Relaxed point defects in K2SrTh2Mo6O24 (P-1)

Each is one defect in a periodic cell, named by the atoms that it adds and removes. Nearby atoms may have rearranged, and its site needn't be the most stable one. Unless it was free, the lattice is the bulk crystal's, which may come from another functional.

Bi in place of one Th atom (BiK8Mo24O96Sr4Th7, charge +1), loosely relaxed in r2SCAN:
140
Lattice="-6.9739 -8.2988 0.0009 -9.0168 8.1812 -0.0089 3.5847 3.6772 -15.159" pbc="T T T"
Mo -1.905 -2.461 -15.131
Mo -5.968 1.447 -15.067
Mo -7.007 9.739 -15.107
Mo -9.02 0.748 -14.852
Mo -1.065 0.807 -14.839
O -7.3 0.161 -14.208
O -6.085 2.922 -14.169
O 1.897 3.047 -14.22
O -9.297 5.537 -14.18
O -1.227 5.544 -14.21
O -8.357 8.406 -14.236
O -2.125 -0.415 -13.965
O -6.765 6.121 -13.975
O -3.066 7.827 -14
O -5.815 8.876 -13.973
O -5.717 -2.069 -13.884
O -4.698 0.613 -13.875
O -9.258 2.192 -13.938
O -1.305 2.24 -13.91
O -3.981 5.347 -13.873
O -3.087 -2.763 -13.753
Sr -7.816 4.074 -12.752
Bi -4.121 -1.102 -12.748
K -11.838 2.982 -12.704
K -3.825 3 -12.684
Sr 0.194 4.108 -12.733
Th -5.061 7.139 -12.722
O -4.82 -2.791 -11.395
O -2.255 -1.92 -11.257
O -11.07 0.668 -11.309
O -3.1 0.693 -11.344
O -5.967 5.356 -11.319
O -5.638 -0.429 -11.154
O -6.287 2.27 -11.226
O 1.686 2.351 -11.181
O -9.401 2.839 -11.177
O -1.439 2.883 -11.177
O -3.236 6.247 -11.22
O -7.507 -2.477 -11.077
O -8.333 0.198 -11.06
O -8.574 5.762 -11.079
O -6.714 7.837 -11.094
O -0.359 0.262 -11.048
Mo -9.707 1.326 -10.398
Mo -1.756 1.362 -10.409
Mo -6.548 0.952 -10.162
Mo -8.906 -1.834 -10.091
Mo -9.983 6.404 -10.106
Mo -7.594 9.188 -10.149
Mo -5.752 -2.205 -9.888
Mo -6.841 6.014 -9.85
O -6.176 -3.73 -9.086
O -7.056 -1.017 -9.144
O -7.969 1.694 -9.088
O -0.02 1.745 -9.066
O -8.176 7.174 -9.11
O -9.75 -0.457 -9.027
O -1.807 -0.392 -9.032
O -7.246 4.51 -8.995
O -10.147 5.054 -8.957
O -4.407 -1.622 -8.898
O -5.321 1.128 -8.885
O -10.578 2.015 -8.859
O -2.612 2.084 -8.866
O -2.072 5.14 -8.916
O -5.463 6.634 -8.906
O -6.382 9.354 -8.844
K -3.58 -4.417 -8.5
K -4.594 3.865 -8.521
Th -11.515 0.142 -7.558
Th -3.505 0.221 -7.55
Th -8.883 3.364 -7.634
Th -0.879 3.407 -7.648
K -7.788 -0.284 -6.686
K -8.809 7.961 -6.677
O -7.058 2.444 -6.356
O -6.026 -5.798 -6.35
O -6.928 -3.066 -6.322
O -10.276 -1.555 -6.275
O -2.271 -1.498 -6.276
O -9.801 1.466 -6.331
O -1.799 1.541 -6.335
O -7.966 5.175 -6.287
O -5.153 -0.951 -6.202
O -10.602 3.951 -6.174
O -2.6 4.024 -6.165
O -6.182 7.288 -6.192
O -4.236 -3.625 -6.086
O -12.392 1.804 -6.133
O -4.398 1.883 -6.136
O -5.262 4.624 -6.082
Mo -5.569 -2.451 -5.346
Mo -6.597 5.791 -5.33
Mo -2.44 -2.84 -5.125
Mo -5.841 2.618 -5.055
Mo -3.468 5.406 -5.118
Mo -4.815 -5.627 -5.043
Mo -10.677 2.153 -4.792
Mo -2.678 2.237 -4.797
O -12.047 3.289 -4.153
O -5.695 -4.273 -4.099
O -3.833 -2.197 -4.127
O -4.05 3.358 -4.148
O -6.719 3.965 -4.095
O -4.857 6.051 -4.116
O -9.156 -2.703 -3.951
O -11.002 0.653 -3.996
O -2.995 0.727 -4.013
O -14.09 1.225 -3.99
O -6.09 1.282 -4.005
O -10.17 5.522 -3.974
O -6.443 -1.803 -3.874
O -9.321 2.812 -3.865
O -1.324 2.889 -3.864
O -7.467 6.437 -3.854
Th -7.346 -3.584 -2.45
K -0.572 0.605 -2.457
Sr -12.634 -0.563 -2.394
Sr -4.584 -0.522 -2.423
K -8.604 0.527 -2.417
Th -8.377 4.638 -2.447
O -9.461 6.417 -1.298
O -6.646 -5.345 -1.172
O -5.681 -2.579 -1.168
O -8.396 -1.837 -1.222
O -11.213 1.298 -1.193
O -3.105 1.368 -1.178
O -7.623 2.905 -1.184
O -6.653 5.653 -1.187
O -9.32 -4.269 -1.07
O -10.417 3.951 -1.15
O -11.116 -2.003 -0.922
O -3.199 -1.95 -0.9
O -6.29 0.564 -0.942
O -5.082 3.385 -0.896
O -4.163 -4.838 -0.848
O -14.381 0.519 -0.799
Mo -11.421 2.738 -0.261
Mo -3.385 2.794 -0.248
Mo -6.428 2.04 -0.048

Bi in place of one Th atom (BiK8Mo24O96Sr4Th7, charge -1), loosely relaxed in r2SCAN:
140
Lattice="-6.9739 -8.2988 0.0009 -9.0168 8.1812 -0.0089 3.5847 3.6772 -15.159" pbc="T T T"
Mo -5.961 1.498 -15.11
Mo -6.993 9.757 -15.118
Mo -9.012 0.764 -14.861
Mo -1.027 0.816 -14.862
O -8.318 8.421 -14.258
O -7.297 0.172 -14.241
O -6.107 2.984 -14.223
O 1.89 3.056 -14.218
O -9.229 5.499 -14.244
O -1.236 5.544 -14.234
O -2.024 -0.435 -14.055
O -5.719 -2.12 -13.991
O -4.743 0.652 -14.031
O -6.737 6.145 -13.983
O -3.059 7.817 -14.014
O -5.786 8.904 -13.978
O -2.979 -2.889 -13.902
O -9.273 2.189 -13.919
O -1.284 2.245 -13.92
O -3.974 5.346 -13.86
Bi -4.089 -1.117 -12.804
K -11.842 2.971 -12.695
K -3.823 2.956 -12.728
Sr -7.805 4.088 -12.744
Sr 0.184 4.137 -12.736
Th -5.052 7.147 -12.728
O -4.973 -2.924 -11.292
O -11.088 0.693 -11.295
O -3.104 0.777 -11.25
O -5.955 5.357 -11.308
O -2.207 -2.038 -11.169
O -6.326 2.269 -11.194
O 1.672 2.331 -11.174
O -9.417 2.865 -11.155
O -3.26 6.288 -11.189
O -5.727 -0.423 -11.072
O -1.4 2.91 -11.14
O -6.703 7.836 -11.077
O -7.57 -2.488 -11.045
O -8.37 0.22 -11.036
O -0.358 0.255 -11.012
O -8.55 5.757 -11.035
Mo -9.725 1.348 -10.379
Mo -1.733 1.389 -10.375
Mo -6.566 0.926 -10.145
Mo -7.587 9.179 -10.125
Mo -8.941 -1.839 -10.031
Mo -9.962 6.39 -10.044
Mo -5.803 -2.229 -9.857
Mo -6.819 6.012 -9.833
O -7.166 -1.057 -9.091
O -8.128 7.188 -9.074
O -6.236 -3.715 -8.964
O -9.8 -0.438 -9
O -1.793 -0.396 -8.992
O -8.015 1.691 -9.047
O 0.012 1.738 -9.018
O -7.223 4.51 -8.971
O -4.438 -1.609 -8.893
O -10.102 5.057 -8.864
O -2.148 5.118 -8.882
O -5.438 6.626 -8.889
O -5.358 1.124 -8.829
O -10.606 2.044 -8.839
O -2.595 2.094 -8.818
O -6.356 9.369 -8.836
K -3.59 -4.382 -8.526
K -4.613 3.83 -8.522
Th -11.525 0.15 -7.559
Th -3.538 0.208 -7.57
Th -8.872 3.352 -7.634
Th -0.88 3.412 -7.632
K -7.791 -0.275 -6.668
K -8.82 7.959 -6.665
O -6.035 -5.804 -6.332
O -6.954 -3.066 -6.273
O -10.274 -1.558 -6.283
O -2.282 -1.499 -6.276
O -9.802 1.47 -6.327
O -1.805 1.524 -6.32
O -7.053 2.435 -6.337
O -7.972 5.172 -6.276
O -5.167 -0.951 -6.192
O -10.61 3.95 -6.162
O -2.617 4.006 -6.166
O -6.189 7.288 -6.193
O -4.245 -3.621 -6.083
O -12.396 1.817 -6.126
O -4.401 1.871 -6.124
O -5.268 4.617 -6.089
Mo -5.58 -2.45 -5.331
Mo -6.598 5.788 -5.332
Mo -2.444 -2.837 -5.124
Mo -3.464 5.399 -5.133
Mo -4.82 -5.622 -5.033
Mo -5.837 2.615 -5.038
Mo -10.68 2.166 -4.793
Mo -2.682 2.218 -4.791
O -5.693 -4.272 -4.091
O -3.836 -2.198 -4.122
O -12.048 3.292 -4.141
O -4.053 3.35 -4.142
O -6.713 3.965 -4.092
O -4.854 6.04 -4.128
O -9.148 -2.709 -3.982
O -10.993 0.651 -4.015
O -2.995 0.708 -4.008
O -14.086 1.221 -3.993
O -6.09 1.278 -3.988
O -10.172 5.536 -3.977
O -6.44 -1.791 -3.862
O -9.322 2.823 -3.874
O -1.327 2.882 -3.872
O -7.458 6.444 -3.86
Th -7.35 -3.577 -2.426
Sr -12.585 -0.586 -2.415
Sr -4.596 -0.524 -2.417
K -8.582 0.573 -2.449
K -0.588 0.633 -2.436
Th -8.371 4.657 -2.433
O -8.454 -1.789 -1.332
O -9.444 6.451 -1.306
O -6.601 -5.335 -1.221
O -9.351 -4.268 -1.161
O -5.663 -2.57 -1.196
O -11.114 1.306 -1.246
O -3.141 1.361 -1.247
O -7.639 2.901 -1.188
O -10.351 3.979 -1.155
O -6.692 5.658 -1.18
O -14.29 0.51 -0.955
O -4.059 -4.857 -0.933
O -11.18 -2.009 -0.931
O -3.163 -1.933 -0.938
O -6.307 0.563 -0.946
O -5.108 3.38 -0.911
Mo -11.38 2.737 -0.312
Mo -3.382 2.79 -0.301
Mo -5.42 -6.188 -0.049
Mo -6.433 2.043 -0.049

Bi in place of one Th atom (BiK8Mo24O96Sr4Th7, atomic moments summing to 0.9 μB), loosely relaxed in r2SCAN:
140
Lattice="-6.9739 -8.2988 0.0009 -9.0168 8.1812 -0.0089 3.5847 3.6772 -15.159" pbc="T T T"
Mo -5.971 1.495 -15.108
Mo -6.989 9.746 -15.11
Mo -9.019 0.765 -14.862
Mo -1.054 0.824 -14.875
O -9.247 5.539 -14.264
O -8.327 8.392 -14.275
O -7.299 0.174 -14.242
O -6.117 2.981 -14.224
O 1.887 3.048 -14.221
O -1.239 5.545 -14.235
O -2.045 -0.438 -14.054
O -5.719 -2.112 -13.98
O -4.741 0.658 -14.003
O -6.719 6.113 -13.988
O -3.061 7.822 -14.009
O -5.805 8.88 -13.975
O -3 -2.886 -13.866
O -9.274 2.196 -13.928
O -1.295 2.238 -13.913
O -3.977 5.352 -13.861
Bi -4.123 -1.1 -12.785
K -11.861 2.968 -12.661
K -3.84 2.974 -12.706
Sr -7.809 4.072 -12.73
Sr 0.185 4.139 -12.731
Th -5.024 7.146 -12.694
O -4.941 -2.892 -11.317
O -11.081 0.686 -11.293
O -3.103 0.769 -11.27
O -5.956 5.36 -11.317
O -2.22 -2.015 -11.183
O -6.324 2.27 -11.212
O 1.673 2.336 -11.184
O -9.413 2.858 -11.159
O -3.25 6.273 -11.188
O -5.707 -0.422 -11.097
O -1.402 2.908 -11.149
O -6.703 7.837 -11.089
O -7.552 -2.486 -11.046
O -8.361 0.212 -11.042
O -0.357 0.257 -11.025
O -8.554 5.759 -11.049
Mo -9.715 1.343 -10.38
Mo -1.734 1.385 -10.386
Mo -6.559 0.936 -10.152
Mo -9.966 6.394 -10.061
Mo -7.586 9.184 -10.134
Mo -8.925 -1.833 -10.038
Mo -5.788 -2.225 -9.861
Mo -6.823 6.017 -9.839
O -7.132 -1.04 -9.105
O -7.999 1.694 -9.061
O -8.13 7.19 -9.086
O -6.215 -3.72 -8.988
O -9.781 -0.438 -9.003
O -1.792 -0.392 -9.001
O 0.014 1.741 -9.031
O -7.226 4.513 -8.98
O -4.428 -1.607 -8.897
O -5.342 1.134 -8.854
O -10.105 5.06 -8.883
O -2.12 5.133 -8.879
O -5.438 6.63 -8.901
O -10.594 2.039 -8.843
O -2.59 2.095 -8.828
O -6.353 9.371 -8.848
K -3.581 -4.385 -8.514
K -4.601 3.846 -8.53
Th -11.525 0.152 -7.561
Th -3.527 0.211 -7.57
Th -8.875 3.36 -7.636
Th -0.873 3.411 -7.638
K -7.792 -0.28 -6.672
K -8.819 7.958 -6.674
O -6.033 -5.804 -6.33
O -6.944 -3.067 -6.283
O -10.279 -1.559 -6.29
O -2.28 -1.497 -6.274
O -9.804 1.471 -6.33
O -1.803 1.529 -6.325
O -7.055 2.435 -6.343
O -7.972 5.173 -6.282
O -5.161 -0.95 -6.194
O -10.609 3.952 -6.162
O -2.613 4.011 -6.171
O -6.189 7.29 -6.198
O -4.242 -3.623 -6.078
O -12.396 1.816 -6.124
O -4.399 1.876 -6.133
O -5.269 4.618 -6.094
Mo -5.575 -2.448 -5.335
Mo -6.598 5.789 -5.34
Mo -2.442 -2.836 -5.123
Mo -3.467 5.401 -5.139
Mo -4.819 -5.622 -5.032
Mo -5.836 2.614 -5.049
Mo -10.68 2.164 -4.795
Mo -2.683 2.225 -4.798
O -5.696 -4.271 -4.086
O -3.835 -2.197 -4.12
O -12.049 3.291 -4.137
O -4.052 3.356 -4.15
O -6.713 3.965 -4.098
O -4.856 6.043 -4.133
O -9.151 -2.701 -3.984
O -10.993 0.653 -4.012
O -2.998 0.715 -4.015
O -14.084 1.224 -3.986
O -6.082 1.279 -3.996
O -10.171 5.535 -3.973
O -6.443 -1.792 -3.865
O -9.32 2.822 -3.874
O -1.328 2.886 -3.874
O -7.46 6.442 -3.863
Th -7.378 -3.569 -2.459
K -8.575 0.559 -2.466
K -0.587 0.607 -2.477
Th -8.362 4.65 -2.459
Sr -12.6 -0.585 -2.428
Sr -4.6 -0.51 -2.434
O -8.451 -1.797 -1.319
O -9.45 6.436 -1.3
O -6.625 -5.341 -1.218
O -9.351 -4.267 -1.151
O -5.685 -2.561 -1.191
O -11.134 1.304 -1.244
O -3.139 1.361 -1.239
O -7.644 2.907 -1.188
O -10.379 3.967 -1.168
O -6.688 5.66 -1.182
O -4.097 -4.838 -0.886
O -11.174 -2.005 -0.937
O -3.18 -1.955 -0.925
O -14.317 0.505 -0.929
O -6.309 0.568 -0.949
O -5.108 3.384 -0.913
Mo -11.344 2.723 -0.284
Mo -3.387 2.791 -0.297
Mo -6.436 2.046 -0.052
Mo -5.48 -6.189 -0.045
